Relaxed structures: Fr2AgF6

In Fr2AgF6, every F atom was replaced by Cl or Br. Each began in the structure of Fr2AgF6, and the atoms and the lattice relaxed within its symmetry.

Fr2AgF6 (Fm-3m), relaxed in PBEsol (VASP):
{"group": "Fm-3m", "cell": {"a": 9.146}, "sites": [["Ag", "4a", 0, 0, 0], ["F", "24e", 0, 0, 0.2169], ["Fr", "8c", 0.25, 0.25, 0.25]]}

Fr2AgCl6 (Fm-3m), relaxed in PBEsol (VASP):
{"group": "Fm-3m", "cell": {"a": 10.224}, "sites": [["Ag", "4a", 0, 0, 0], ["Cl", "24e", 0, 0, 0.2361], ["Fr", "8c", 0.25, 0.25, 0.25]]}

Fr2AgBr6 (Fm-3m), relaxed in PBEsol (VASP):
{"group": "Fm-3m", "cell": {"a": 10.556}, "sites": [["Ag", "4a", 0, 0, 0], ["Br", "24e", 0, 0, 0.2451], ["Fr", "8c", 0.25, 0.25, 0.25]]}
